Relaxed structures: amorphous SiO2/HfO2 with an oxide layer of 50% Sc and 50% Yb

Each slab has the added oxide between SiO2 below and HfO2 above. Learned potentials melted, quenched and relaxed it. DFT then relaxed only its middle, for up to 12 steps.

A slab (Hf24O108Sc4Si24Yb4), relaxed in r2SCAN:
164
Lattice="10.5 0 0 0 10.5 0 0 0 29" pbc="T T F"
O 8.34 2.939 5.213
O 9.342 5.638 5.452
O 2.795 9.296 5.643
O 4.373 0.968 5.801
O 0.444 3.66 5.811
O 0.24 7.899 5.777
Si 9.357 4.074 5.899
O 2.63 5.498 5.918
O 7.881 7.636 6.174
O 5.598 9.187 6.223
O 5.832 3.13 6.341
Si 9.432 7.019 6.32
Si 4.148 9.952 6.349
O 2.979 3.093 6.418
Si 1.805 4.212 6.543
O 5.072 6.774 6.511
Si 1.552 8.604 6.516
Si 4.413 2.364 6.649
Si 7.42 2.819 6.621
Si 6.339 7.835 6.788
Si 3.541 6.37 6.966
O 8.438 3.956 7.297
O 2.469 7.542 7.381
O 0.802 9.751 7.38
O 7.462 1.465 7.555
O 9.897 6.681 7.86
O 3.784 10.035 7.941
O 1.189 4.68 8
O 4.423 2.023 8.238
O 3.766 5.393 8.241
O 6.7 7.83 8.365
Si 0.62 0.262 8.619
O 9.77 1.144 8.605
O 1.883 1.278 8.619
Si 3.447 0.871 8.803
O 6.392 5.199 8.902
Si 0.252 5.694 8.861
Si 8.202 1.289 9.009
Si 4.82 5.215 9.451
Si 6.605 6.721 9.547
O 1.265 6.651 9.703
O 7.414 0.083 9.805
O 9.705 5.063 9.869
O 8.257 2.582 10.026
O 0.691 9.986 10.032
O 5.097 6.656 10.237
O 3.249 0.204 10.338
O 4.483 3.964 10.402
O 7.826 6.807 10.602
O 5.437 1.498 10.736
Si 6.404 0.236 11.089
Si 9.126 5.97 11.101
Si 1.912 10.103 11.137
Si 1.323 7.073 11.264
Si 5.231 2.959 11.441
Si 8.311 3.256 11.504
O 2.028 8.494 11.563
O 10.222 6.987 11.719
O 5.702 9.433 11.732
O 6.728 3.516 11.803
O 2.114 5.854 12.012
O 8.82 4.713 12.068
O 7.257 0.748 12.349
O 1.482 0.523 12.379
O 9.316 2.211 12.403
O 4.505 2.903 12.858
Si 5.355 9.003 13.311
Si 8.367 1.264 13.367
O 1.565 3.551 13.428
Si 1.939 5.089 13.431
O 5.453 7.4 13.409
O 3.935 9.727 13.736
Sc 0.786 1.769 13.774
O 7.565 2.388 14.203
O 9.022 0.124 14.265
Sc 5.403 5.674 14.311
O 0.899 6.053 14.284
O 3.316 5.422 14.358
O 6.362 9.696 14.438
Yb 5.469 2.023 14.488
O 1.471 0.577 15.385
O 9.972 2.33 15.383
O 8.56 4.925 15.407
Hf 3.122 10.012 15.512
O 5.779 3.867 15.555
Hf 9.855 6.341 15.669
O 8.691 7.985 15.718
Hf 7.9 9.755 15.774
O 4.268 1.064 15.883
Hf 2.385 6.476 15.894
O 3.569 8.091 15.941
Hf 8.211 3.1 16.011
O 5.666 6.337 16.098
O 0.916 7.803 16.18
O 6.894 1.382 16.419
O 1.005 5.207 16.66
Sc 0.302 1.238 17.012
O 9.223 10.222 17.346
Hf 5.473 4.751 17.39
Yb 5.121 7.914 17.508
O 6.603 9.488 17.525
O 3.592 5.947 17.56
Hf 5.32 1 17.667
O 9.363 2.723 17.747
O 3.98 9.879 17.685
O 9.514 6.299 17.753
O 4.518 2.911 17.88
Yb 10.495 8.487 17.906
O 1.518 2.577 18.044
O 7.211 3.963 17.957
Sc 0.245 4.261 18.18
O 1.27 10.243 18.188
O 6.364 6.41 18.58
O 6.663 1.295 19.194
Hf 8.193 6.26 19.22
O 1.609 7.869 19.181
Yb 7.974 10.052 19.194
Hf 8.105 2.701 19.335
Hf 3.015 2.985 19.261
Hf 2.779 9.685 19.286
Hf 2.806 6.276 19.401
O 1.638 4.68 19.524
O 8.988 8.098 19.641
O 3.741 1.065 19.713
O 4.11 8.037 19.693
O 9.269 1.128 19.839
O 9.166 4.531 19.794
O 4.187 4.649 19.814
O 2.826 2.837 21.423
O 8.077 2.837 21.413
O 2.827 6.336 21.424
O 8.078 6.336 21.413
O 2.826 9.838 21.424
O 8.076 9.838 21.413
O 0.104 2.834 21.613
O 5.351 2.832 21.618
O 0.105 6.334 21.611
O 5.352 6.331 21.616
O 0.103 9.832 21.614
O 5.351 9.832 21.618
Hf 4.238 1.083 21.91
Hf 9.491 1.083 21.898
Hf 4.238 4.582 21.91
Hf 9.491 4.583 21.898
Hf 4.24 8.082 21.908
Hf 9.491 8.082 21.898
Hf 1.573 2.832 23.006
Hf 6.828 2.831 23
Hf 1.573 6.332 23.005
Hf 6.827 6.331 22.999
Hf 1.574 9.831 23.006
Hf 6.828 9.831 23
O 0.427 1.082 23.426
O 2.868 1.086 23.382
O 5.681 1.081 23.431
O 8.121 1.085 23.37
O 0.426 4.584 23.427
O 2.868 4.583 23.381
O 5.68 4.582 23.431
O 8.12 4.584 23.368
O 0.426 8.081 23.428
O 2.868 8.085 23.38
O 5.68 8.081 23.431
O 8.12 8.084 23.367

A slab (Hf24O108Sc4Si24Yb4), relaxed in r2SCAN:
164
Lattice="10.5 0 0 0 10.5 0 0 0 29" pbc="T T F"
O 6.88 1.986 5.299
O 9.453 3.037 5.288
O 0.9 5.006 5.392
O 8.8 5.603 5.513
O 7.811 8.13 5.534
O 8.746 0.333 5.672
O 3.539 5.602 5.69
O 6.226 5.941 5.792
Si 8.409 1.913 5.875
Si 9.922 4.499 5.908
O 1.839 7.519 5.903
O 4.389 0.881 5.951
O 4.967 3.49 5.997
Si 7.684 6.596 6.135
Si 5.539 1.998 6.222
Si 2.026 5.938 6.156
O 10.185 8.838 6.221
O 2.057 10.131 6.203
Si 4.941 5.082 6.308
Si 8.664 9.329 6.282
Si 1.22 8.806 6.645
Si 3.386 0.126 6.993
O 8.416 2.32 7.446
O 10.035 4.465 7.537
O 7.998 6.759 7.75
O 3.985 9.291 7.678
O 5.978 1.661 7.767
O 1.813 5.718 7.757
O 8.048 9.364 7.802
O 4.933 5.23 7.912
O 3.024 1.074 8.236
O 1.68 3.224 8.334
O 1.264 8.725 8.267
Si 0.859 4.606 8.451
O 5.887 7.891 8.461
Si 7.259 2.281 8.561
Si 7.469 8.053 8.602
Si 4.512 8.521 8.98
Si 2.829 2.393 9.105
O 6.809 3.735 9.119
Si 5.322 4.338 9.174
O 4.209 3.205 9.333
O 9.981 10.242 9.532
O 3.597 7.306 9.59
Si 0.531 9.025 9.7
O 7.83 1.375 9.752
O 0.463 4.895 9.981
O 10.354 7.662 10.234
O 7.739 8.143 10.158
O 4.771 9.519 10.241
O 5.324 5.429 10.414
Si 9.184 0.826 10.463
O 2.363 2 10.587
O 10.235 2.064 10.662
Si 3.91 6.263 10.786
O 1.541 9.447 10.919
O 2.785 5.162 10.99
Si 1.231 4.982 11.405
Si 1.076 2.158 11.549
Yb 6.848 6.856 11.488
O 8.69 5.945 11.569
Si 9.866 7.012 11.645
Si 4.943 9.906 11.814
O 8.843 0.301 11.919
O 5.704 0.77 12.127
O 4.367 6.929 12.148
O 0.732 6.274 12.239
O 1.095 3.619 12.253
Si 1.881 9.994 12.405
O 3.474 9.851 12.537
O 1.28 0.983 12.642
O 6.024 8.82 12.559
O 9.423 8.172 12.745
Yb 7.319 0.012 13.225
O 6.921 6.446 13.668
O 1.182 9.148 13.667
Sc 5.132 7.249 13.943
Si 10.103 8.71 14.125
O 6.311 3.631 14.773
Hf 7.695 5.024 14.783
O 9.561 4.685 14.882
O 4.265 8.696 14.935
O 9.084 9.778 14.858
O 3.992 5.963 15.028
O 0.017 7.515 15.11
O 6.834 0.931 15.179
Yb 2.273 7.41 15.192
O 3.715 2.72 16.019
O 1.626 5.549 15.989
Hf 5.795 2.426 16.146
Sc 10.188 5.857 16.346
Hf 3.354 4.643 16.401
O 7.902 5.923 16.502
O 6.9 8.705 16.495
Hf 7.87 10.361 16.561
Hf 4.671 9.135 16.768
O 3.246 0.001 16.898
O 3.029 7.926 17.076
O 7.422 2.817 17.243
O 5.893 0.43 17.534
O 5.043 4.302 17.539
O 0.5 7.681 17.686
Yb 2.62 1.81 17.807
O 0.882 0.58 17.876
Sc 7.223 7.138 17.871
O 2.091 3.91 18.013
O 5.292 7.524 18.035
Sc 1.874 9.274 17.997
O 8.75 0.058 18.313
O 9.631 4.851 18.345
Hf 7.948 3.652 18.875
O 8.525 7.529 19.213
O 4.145 2.165 19.251
O 3.676 9.567 19.293
Hf 0.616 3.961 19.393
Hf 5.418 0.592 19.497
Hf 10.25 0.661 19.459
O 9.459 2.551 19.504
Hf 4.831 4.2 19.516
Hf 10.392 7.379 19.481
O 6.696 5.141 19.64
O 3.916 5.869 19.816
Hf 4.505 7.818 19.757
O 6.635 2.269 19.948
O 0.807 9.232 19.892
O 1.364 2.125 19.977
O 1.087 5.784 20.047
O 6.155 9.22 20.043
O 0.032 0.487 21.617
O 5.283 0.489 21.62
O 0.031 3.982 21.613
O 5.282 3.987 21.621
O 0.029 7.485 21.613
O 5.282 7.487 21.62
O 2.562 0.485 21.811
O 7.812 0.491 21.815
O 2.562 3.988 21.808
O 7.81 3.989 21.814
O 2.561 7.486 21.813
O 7.811 7.49 21.82
Hf 1.447 2.236 22.094
Hf 6.696 2.24 22.104
Hf 1.449 5.735 22.095
Hf 6.699 5.739 22.105
Hf 1.449 9.236 22.096
Hf 6.699 9.24 22.103
Hf 4.034 0.486 23.203
Hf 9.286 0.489 23.203
Hf 4.032 3.986 23.203
Hf 9.287 3.986 23.201
Hf 4.035 7.485 23.205
Hf 9.289 7.487 23.204
O 0.084 2.237 23.573
O 2.889 2.239 23.62
O 5.332 2.236 23.58
O 8.141 2.24 23.628
O 0.085 5.734 23.57
O 2.89 5.736 23.625
O 5.333 5.738 23.579
O 8.143 5.737 23.631
O 0.085 9.232 23.572
O 2.89 9.237 23.626
O 5.333 9.236 23.576
O 8.143 9.243 23.63

A slab (Hf24O108Sc4Si24Yb4), relaxed in r2SCAN:
164
Lattice="10.5 0 0 0 10.5 0 0 0 29" pbc="T T F"
O 8.882 0.385 5.005
O 0.942 1.291 5.099
O 3.593 0.827 5.232
O 0.524 9.231 5.228
O 6.196 0.616 5.318
O 0.556 6.672 5.46
Si 10.387 0.167 5.585
O 2.601 3.229 5.741
Si 2.325 1.642 5.841
O 7.774 2.646 5.798
Si 7.65 1.052 5.851
O 9.667 4.363 5.957
O 2.803 8.039 5.964
O 5.389 7.23 6.147
Si 1.197 8.036 6.08
Si 4.857 0.524 6.216
O 7.023 5.058 6.221
Si 0.125 5.529 6.526
Si 8.195 3.984 6.577
O 4.294 5.002 6.552
Si 5.708 5.776 6.809
Si 4.173 8.086 6.825
O 4.696 9.592 6.917
Si 2.924 4.26 6.956
O 10.269 0.291 7.196
O 1.544 5.079 7.186
O 7.701 0.554 7.403
O 2.305 1.253 7.444
O 4.858 1.587 7.474
O 9.619 6.216 7.62
O 0.794 8.129 7.678
O 8.791 8.791 8.1
Si 8.999 10.402 8.106
O 8.339 3.732 8.174
O 3.883 7.493 8.319
Si 3.509 1.893 8.351
O 3.242 3.494 8.361
O 5.988 5.991 8.397
Si 9.894 7.629 8.356
Si 4.917 6.766 9.402
O 9.404 0.373 9.602
O 10.332 3.324 9.695
Si 8.779 3.832 9.677
O 3.689 1.465 9.898
O 10.119 7.492 9.927
O 8.737 5.338 10.288
O 4.211 5.64 10.38
O 5.553 7.849 10.371
O 7.989 2.977 10.838
O 0.892 5.418 10.847
Si 9.96 6.23 10.884
Si 0.681 3.824 10.981
Si 9.206 10.325 11.141
O 1.933 2.922 11.196
O 7.71 9.805 11.188
Si 3.357 2.212 11.304
O 4.369 3.372 11.775
Si 4.604 5.007 11.835
O 10.328 9.379 11.76
Yb 6.224 8.8 12.03
O 9.354 1.129 12.165
Si 8.883 2.629 12.152
O 10.147 3.645 12.26
O 6.116 5.242 12.264
O 3.198 1.033 12.386
O 9.632 6.569 12.407
O 3.626 5.719 12.984
Yb 0.444 8.151 13.236
Yb 7.791 5.618 13.348
O 7.353 7.692 13.386
O 4.73 9.732 13.456
O 8.136 2.975 13.606
Si 3.223 10.453 13.564
O 2.041 9.437 13.74
O 7.082 0.536 13.772
Si 3.123 5.965 14.504
O 1.511 6.43 14.452
Si 7.848 1.69 14.598
Hf 5.582 0.183 15.038
O 3.584 0.791 14.977
O 9.088 6.09 15.101
O 9.947 8.491 15.139
Sc 7.891 7.828 15.235
O 3.727 7.25 15.345
O 3.349 4.659 15.432
O 6.623 6.08 15.42
O 9.116 1.235 15.518
O 6.59 2.074 15.616
O 0.454 4.15 15.733
O 1.189 0.901 15.938
O 6.722 9.371 15.866
Hf 0.265 5.987 15.976
Sc 10.417 9.958 16.254
Sc 0.055 2.465 16.394
Hf 2.922 0.767 16.992
O 4.348 9.762 16.975
O 4.437 2.095 17.245
Hf 3.399 7.867 17.16
Sc 3.409 4.019 17.263
O 7.823 4.134 17.341
Hf 6.573 5.893 17.296
O 2.03 6.222 17.403
O 7.807 7.639 17.445
O 1.783 9.345 17.382
O 1.859 2.581 17.61
Hf 6.361 2.648 17.583
O 5.304 4.417 17.817
O 7.128 0.751 17.91
O 5.162 7.307 17.852
Yb 6.244 9.213 17.898
O 9.968 5.99 18.172
O 9.746 9.602 18.21
O 9.767 2.4 18.36
Hf 8.742 0.711 19.119
Hf 8.861 4.265 19.093
Hf 8.911 7.664 19.104
O 2.822 0.646 19.207
O 2.843 4.333 19.334
Hf 1.42 5.995 19.315
O 2.877 7.815 19.306
O 7.561 5.946 19.419
Hf 1.356 9.496 19.393
Hf 1.261 2.477 19.498
O 7.393 2.674 19.479
O 7.611 9.351 19.597
O 0.32 4.258 19.812
O 0.348 7.758 19.8
O 0.315 0.697 19.898
O 4.94 9.499 20.479
O 4.863 2.477 20.593
O 4.885 6.001 20.646
Hf 3.9 0.733 21.118
O 8.284 0.791 21.091
O 8.35 4.247 21.108
Hf 3.915 4.258 21.134
O 8.349 7.626 21.113
Hf 3.905 7.735 21.144
O 2.421 2.452 21.196
O 2.407 6.045 21.196
O 2.437 9.502 21.207
Hf 6.821 2.491 21.459
Hf 6.82 5.995 21.458
Hf 6.821 9.492 21.462
O 5.93 0.742 22.084
O 10.406 2.483 22.115
O 5.932 4.243 22.077
O 10.405 5.988 22.118
O 5.93 7.742 22.085
O 10.404 9.486 22.127
Hf 9.342 0.74 22.831
Hf 9.344 4.241 22.819
Hf 9.342 7.741 22.827
O 2.983 0.738 23.005
O 2.985 4.242 23.003
O 2.987 7.741 23.015
Hf 1.656 2.488 23.052
Hf 1.657 5.989 23.053
Hf 1.657 9.486 23.057
O 8.128 2.49 23.178
O 8.126 5.985 23.174
O 8.126 9.486 23.184
O 0.617 0.741 23.9
O 0.617 4.236 23.891
O 0.616 7.735 23.899

A slab (Hf24O108Sc4Si24Yb4), relaxed in r2SCAN:
164
Lattice="10.5 0 0 0 10.5 0 0 0 29" pbc="T T F"
O 8.595 2.858 5.286
O 0.786 3.398 5.462
O 10.207 0.818 5.551
O 5.875 2.416 5.608
O 2.65 5.409 5.625
O 3.262 2.797 5.761
O 3.583 8.041 5.835
O 1.741 9.798 5.827
Si 10.053 2.413 5.889
O 4.184 0.282 6.047
Si 7.246 3.088 6.188
Si 2.167 3.931 6.166
O 9.866 8.601 6.245
Si 4.482 1.883 6.292
O 5.073 6.066 6.399
Si 3.532 6.531 6.439
O 7.477 7.368 6.436
Si 3.209 9.513 6.422
Si 0.245 10.005 6.361
O 7.181 4.684 6.47
Si 6.567 6.095 6.973
Si 8.673 8.107 7.269
O 10.048 2.59 7.499
O 7.49 2.323 7.597
O 2.063 4.099 7.8
O 4.572 2.184 7.881
O 2.935 6.519 7.959
O 3.147 9.309 8.024
O 0.291 10.341 7.951
O 8.343 9.506 8.063
Si 8.811 2.454 8.519
O 8.938 7.068 8.538
O 6.499 6.269 8.594
Si 2.335 5.307 8.871
Si 9.527 10.202 8.961
O 8.899 1.123 9.388
Si 4.572 1.876 9.419
O 8.922 3.679 9.531
Si 3.825 9.542 9.524
O 4.934 0.282 9.573
Si 7.703 6.753 9.588
O 3.514 4.765 9.843
O 3.005 2.007 9.877
O 1.158 5.695 9.903
O 4.436 8.149 10.049
O 5.466 3.089 10.099
O 6.993 7.921 10.448
O 9.692 9.474 10.41
O 2.721 10.043 10.628
O 8.064 5.683 10.724
Si 4.76 4.428 10.781
O 0.611 0.99 10.871
Si 2.208 1.058 10.917
Si 8.772 4.278 11.012
O 5.413 5.858 11.146
Si 5.529 7.526 11.107
Si 0.959 5.565 11.53
Si 10.192 10.393 11.679
O 10.126 4.681 11.775
O 7.992 3.237 11.978
O 2.04 4.584 12.231
O 1.079 6.994 12.214
O 2.433 1.849 12.312
O 4.402 3.691 12.25
O 9.137 0.819 12.519
O 5.415 8.147 12.559
O 6.502 1.138 12.713
O 0.449 9.475 12.735
Si 2.846 3.334 12.757
Si 7.936 1.861 12.864
Si 0.859 8.053 13.477
Yb 5.792 9.71 13.835
O 4.324 0.753 13.932
Sc 5.282 2.382 13.902
O 3.096 3.187 14.319
O 10.118 7.463 14.319
O 2.217 8.343 14.308
O 7.872 2.355 14.458
O 7.611 9.76 14.915
O 4.797 6.044 15.588
Sc 8.753 8.048 15.608
O 7.84 5.96 15.69
Sc 8.63 4.072 15.812
O 2.002 5.951 15.837
Sc 3.334 7.588 15.789
O 4.686 9.398 15.815
Yb 3.532 0.732 15.86
Hf 8.716 0.739 15.936
O 4.979 2.485 15.899
O 9.942 9.723 15.945
O 9.94 2.432 15.997
Yb 3.467 4.427 15.963
Hf 6.278 6.063 17.009
O 7.212 3.93 17.204
O 7.186 7.98 17.225
O 7.132 0.784 17.307
O 1.846 0.885 17.324
O 2.039 7.932 17.412
O 1.953 3.994 17.476
O 9.844 4.495 17.525
Hf 0.857 6.048 17.458
O 9.832 7.514 17.524
O 4.683 7.591 17.717
O 4.549 0.721 17.775
O 4.694 4.347 17.768
Hf 5.693 9.379 17.816
Yb 0.513 9.49 17.844
O 9.684 0.818 17.867
Hf 0.498 2.525 17.886
Hf 5.749 2.52 17.901
O 7.206 5.974 18.881
Hf 8.439 4.328 19.148
O 1.924 5.993 19.104
Hf 8.437 7.679 19.102
Hf 8.248 0.695 19.23
Hf 3.029 0.752 19.217
Hf 3.196 4.285 19.227
Hf 3.221 7.716 19.185
O 7.168 9.48 19.248
O 7.213 2.492 19.319
O 1.928 2.434 19.419
O 2.027 9.549 19.395
O 4.481 2.527 19.585
O 9.761 2.687 19.552
O 4.529 9.419 19.564
O 9.656 9.392 19.597
O 9.603 5.998 19.688
O 4.301 5.984 19.75
O 3.28 0.742 21.28
O 8.531 0.748 21.274
O 3.276 4.245 21.277
O 8.525 4.247 21.275
O 3.279 7.745 21.28
O 8.528 7.739 21.277
O 0.556 0.741 21.476
O 5.808 0.742 21.466
O 0.554 4.242 21.48
O 5.804 4.242 21.468
O 0.556 7.736 21.479
O 5.806 7.742 21.468
Hf 4.69 2.491 21.758
Hf 9.941 2.491 21.761
Hf 4.689 5.992 21.757
Hf 9.94 5.989 21.767
Hf 4.689 9.492 21.762
Hf 9.943 9.489 21.761
Hf 2.027 0.739 22.865
Hf 7.277 0.742 22.857
Hf 2.028 4.239 22.866
Hf 7.274 4.241 22.859
Hf 2.027 7.738 22.867
Hf 7.275 7.74 22.859
O 3.32 2.491 23.231
O 8.568 2.494 23.23
O 3.323 5.992 23.234
O 8.569 5.991 23.239
O 3.321 9.494 23.237
O 8.569 9.494 23.228
O 0.879 2.49 23.292
O 6.127 2.492 23.285
O 0.88 5.989 23.298
O 6.128 5.992 23.283
O 0.878 9.488 23.29
O 6.128 9.492 23.285

A slab (Hf24O108Sc4Si24Yb4), relaxed in r2SCAN:
164
Lattice="10.5 0 0 0 10.5 0 0 0 29" pbc="T T F"
O 2.804 2.815 5.338
O 8.186 3.61 5.319
O 4.209 0.537 5.549
O 5.684 2.677 5.485
O 9.304 6.249 5.576
O 7.726 0.898 5.703
O 0.268 4.088 5.659
O 0.856 7.983 5.761
Si 4.201 2.12 5.911
Si 7.235 2.443 5.994
Si 9.264 4.665 5.992
O 8.827 8.846 6.002
O 6.186 9.282 5.982
O 3.549 8.567 6.069
Si 1.425 3.113 6.23
Si 9.853 7.605 6.312
Si 4.667 9.713 6.37
Si 7.643 9.903 6.395
O 0.707 1.694 6.623
Si 2.077 8.446 6.744
O 1.689 9.894 7.349
O 4.124 2.274 7.517
O 8.797 4.752 7.547
O 7.365 2.613 7.616
O 1.978 3.761 7.615
Si 0.971 0.713 7.906
O 10.065 7.369 7.938
O 2.145 7.383 7.977
O 4.688 10.034 7.958
O 7.71 10.076 8.005
Si 2.926 2.761 8.484
Si 7.881 3.848 8.534
O 10.11 0.345 8.669
Si 6.174 10.066 8.82
O 1.993 1.491 8.914
Si 0.854 7.152 8.941
O 6.629 4.515 9.358
O 8.865 3.25 9.708
O 6.111 0.843 9.79
O 6.205 8.806 9.846
O 3.318 3.415 9.894
O 0.875 5.879 9.887
O 0.769 8.575 9.858
Si 10.088 9.723 9.884
O 8.781 8.812 9.953
O 7.424 6.654 10.342
Si 6.561 5.365 10.749
Si 7.474 8.213 10.68
O 3.742 1.108 11.048
Si 5.367 1.096 11.215
Si 2.939 2.498 11.203
O 4.992 5.602 11.212
O 10.059 0.05 11.298
Yb 9.767 2.334 11.306
O 1.38 2.323 11.516
Si 0.963 5.903 11.517
O 5.876 2.52 11.688
O 2.521 6.193 11.881
O 0.343 4.48 12.072
O 7.188 4.912 12.195
O 10.353 6.879 12.163
Si 4.085 6.405 12.341
O 7.764 8.437 12.262
O 5.609 10.378 12.256
O 4.619 7.93 12.408
O 3.362 3.318 12.56
Yb 9.754 8.852 12.709
Sc 5.408 3.81 13.059
O 8.811 3.06 13.161
Sc 8.995 5.186 13.231
Si 4.982 9.282 13.261
Hf 1.507 3.413 13.569
O 4.392 5.674 13.772
O 3.555 9.686 13.94
O 0.655 1.744 13.964
O 6.348 2.781 14.435
O 1.794 6.966 14.434
O 6.055 9.124 14.469
O 9.212 9.805 14.531
Si 7.938 2.97 14.582
O 0.24 4.891 14.585
O 9.378 7.144 14.558
O 2.839 3.768 15.046
Si 0.357 6.489 14.972
O 8.032 4.57 15.062
Hf 7.734 8.555 15.278
Hf 10.296 0.793 15.475
Si 3.044 9.925 15.459
O 8.697 1.978 15.596
Yb 3.192 5.856 15.641
O 1.395 9.781 15.62
O 3.585 0.861 15.94
O 6.571 7.048 16.014
O 3.414 8.644 16.481
O 1.181 1.877 16.558
O 0.632 6.721 16.582
Hf 3.145 2.642 16.731
Yb 7.102 5.237 16.892
O 7.537 9.221 17.113
O 5.024 3.35 17.333
O 2.276 4.547 17.43
Sc 1.401 8.555 17.352
O 10.008 0.019 17.481
O 4.344 6.461 17.459
Hf 5.55 8.204 17.524
O 8.998 5.886 17.642
O 5.156 10.061 18.03
Hf 0.499 5.236 18.067
O 10.394 3.236 18.239
Hf 0.855 1.297 18.423
O 2.803 1.761 18.601
O 1.84 9.914 18.706
O 6.649 7.082 18.76
Sc 8.462 10.258 18.799
O 7.418 1.735 18.946
O 1.647 6.758 18.888
O 7.261 4.334 18.95
Hf 5.639 3.059 19.147
Hf 3.553 6.395 19.308
Hf 3.743 10.381 19.291
Hf 8.812 3.085 19.435
Hf 8.417 6.674 19.422
O 4.269 8.259 19.65
O 9.284 8.416 19.572
O 9.869 1.291 19.864
O 4.621 4.759 19.864
O 9.824 5.044 19.895
O 4.873 1.402 19.969
O 3.306 3.109 21.503
O 8.557 3.117 21.506
O 3.311 6.615 21.502
O 8.559 6.613 21.507
O 3.309 10.12 21.506
O 8.561 10.114 21.506
O 0.585 3.115 21.702
O 5.835 3.112 21.7
O 0.587 6.613 21.696
O 5.837 6.615 21.703
O 0.587 10.113 21.704
O 5.839 10.114 21.697
Hf 4.72 1.362 21.99
Hf 9.973 1.363 21.99
Hf 4.724 4.863 21.985
Hf 9.971 4.864 21.99
Hf 4.725 8.365 21.988
Hf 9.973 8.363 21.99
Hf 2.058 3.112 23.089
Hf 7.306 3.112 23.09
Hf 2.059 6.612 23.085
Hf 7.309 6.613 23.093
Hf 2.059 10.113 23.091
Hf 7.308 10.113 23.09
O 0.91 1.364 23.517
O 3.352 1.365 23.465
O 6.159 1.363 23.516
O 8.6 1.366 23.461
O 0.912 4.866 23.515
O 3.353 4.862 23.456
O 6.161 4.863 23.514
O 8.602 4.865 23.465
O 0.912 8.361 23.516
O 3.353 8.365 23.457
O 6.162 8.367 23.518
O 8.603 8.363 23.463

A slab (Hf24O108Sc4Si24Yb4), relaxed in r2SCAN:
164
Lattice="10.5 0 0 0 10.5 0 0 0 28" pbc="T T F"
O 7.322 1.73 5.002
O 6.641 9.567 5.081
O 9.236 10.458 5.11
O 0.609 8.67 5.226
O 7.77 4.581 5.319
O 7.495 7.1 5.268
O 1.306 0.767 5.47
O 10.034 6.24 5.533
Si 7.697 0.242 5.554
O 2.22 6.694 5.727
O 4.83 7.526 5.669
Si 6.352 8.117 5.814
Si 0.179 10.134 5.765
O 3.028 2.708 5.94
Si 7.357 3.101 5.908
Si 8.454 5.959 5.91
O 4.219 4.967 6.03
Si 0.727 7.261 6.027
Si 3.73 6.478 6.294
O 5.844 3.1 6.525
Si 1.938 1.7 6.642
Si 4.263 3.494 6.696
O 8.655 2.882 6.837
O 7.672 0.173 7.188
O 0.671 2.4 7.443
O 6.643 8.289 7.396
O 0.143 10.117 7.395
O 8.443 6.073 7.543
O 0.541 7.594 7.628
O 2.887 0.908 7.729
O 3.634 6.554 7.891
Si 9.725 2.888 8.024
Si 7.491 9.409 8.197
O 3.903 3.24 8.289
Si 0.024 8.908 8.476
O 10.012 4.357 8.659
O 8.909 8.847 8.781
Si 3.426 1.83 8.976
Si 8.889 5.486 9.034
O 3.977 8.766 9.223
O 9.212 2.003 9.281
Si 4.08 7.134 9.296
O 6.531 9.841 9.459
O 5.631 6.829 9.641
O 4.567 0.915 9.746
O 1.013 9.218 9.698
O 7.497 4.983 9.752
O 2.289 2.28 9.972
Si 4.953 9.812 9.961
O 9.632 6.31 10.259
O 3.126 6.404 10.389
Si 6.295 5.698 10.621
Si 9.494 1.79 10.855
O 5.063 4.648 10.932
O 9.814 0.183 10.969
Si 0.832 10.058 11.08
Si 3.584 5.188 11.442
O 0.232 2.617 11.524
O 1.913 0.606 11.572
Si 1.907 2.383 11.598
O 2.59 3.959 11.639
O 4.955 9.574 11.557
O 8.176 2.057 11.766
Si 9.883 6.127 11.882
Yb 6.343 0.805 11.969
O 6.75 6.412 11.979
O 0.627 8.951 12.227
O 0.923 6.117 12.398
O 9.351 4.742 12.645
O 7.401 9.647 12.574
O 9.104 7.292 12.74
O 3.744 6.115 12.77
Yb 2.184 7.746 13.067
Hf 9.245 9.388 13.108
O 2.298 2.252 13.292
Yb 5.786 8.197 13.307
O 9.878 0.794 13.594
Hf 8.996 2.644 13.735
O 5.755 1.305 13.784
Sc 7.765 5.724 13.757
O 7.354 3.795 14.144
O 4.606 3.65 14.234
Sc 0.543 5.131 14.322
Si 3.08 3.14 14.448
O 3.861 7.971 14.392
O 6.126 6.397 14.55
O 0.061 3.192 14.741
O 2.412 4.578 14.795
Sc 4.293 5.765 14.766
O 1.954 9.733 14.76
O 1.269 7.131 14.876
Yb 0.962 1.049 15.032
O 9.261 9.006 14.971
O 6.405 9.04 15.103
Hf 6.154 2.547 15.201
O 9.256 5.808 15.286
O 8.137 1.827 15.441
O 2.942 2.081 15.708
Hf 10.076 7.584 15.972
Hf 2.765 8.544 16.041
O 3.996 6.664 16.599
O 5.947 1.056 16.719
O 10.252 0.672 16.792
Hf 6.04 9.532 16.837
O 5.083 3.433 16.88
O 3.999 9.881 16.962
O 0.475 6.009 17.17
O 0.974 8.643 17.182
Hf 8.409 1.263 17.413
Hf 3.957 1.505 17.433
O 8.639 7.287 17.445
Sc 9.086 5.151 17.591
O 7.766 3.202 17.828
O 7.674 9.938 17.932
Si 4.28 6.807 18.183
O 2.257 0.973 18.263
O 5.628 7.863 18.273
Hf 0.536 0.152 18.607
Hf 5.992 3.808 18.627
O 2.869 7.491 18.623
O 7.249 5.55 18.718
Hf 0.851 7.185 18.747
O 4.644 5.465 19.046
Hf 7.535 7.397 19.045
O 9.692 1.543 19.074
O 4.83 2.161 19.134
O 9.904 5.739 19.304
O 10.164 8.839 19.277
O 0.793 0.2 20.847
O 6.042 0.201 20.837
O 0.791 3.699 20.844
O 6.04 3.703 20.837
O 0.793 7.204 20.843
O 6.041 7.2 20.835
O 3.514 0.204 21.03
O 8.767 0.201 21.037
O 3.51 3.701 21.029
O 8.765 3.703 21.037
O 3.515 7.202 21.037
O 8.764 7.205 21.032
Hf 4.63 1.953 21.316
Hf 9.882 1.952 21.329
Hf 4.628 5.451 21.319
Hf 9.878 5.455 21.322
Hf 4.631 8.953 21.317
Hf 9.883 8.952 21.328
Hf 2.049 0.201 22.428
Hf 7.294 0.2 22.423
Hf 2.044 3.7 22.427
Hf 7.291 3.701 22.423
Hf 2.044 7.201 22.427
Hf 7.291 7.201 22.422
O 0.75 1.953 22.805
O 3.194 1.952 22.846
O 5.998 1.954 22.79
O 8.439 1.951 22.85
O 3.189 5.448 22.847
O 0.747 5.456 22.795
O 5.994 5.452 22.794
O 8.437 5.454 22.846
O 0.752 8.951 22.802
O 3.195 8.955 22.846
O 5.999 8.953 22.791
O 8.44 8.949 22.85
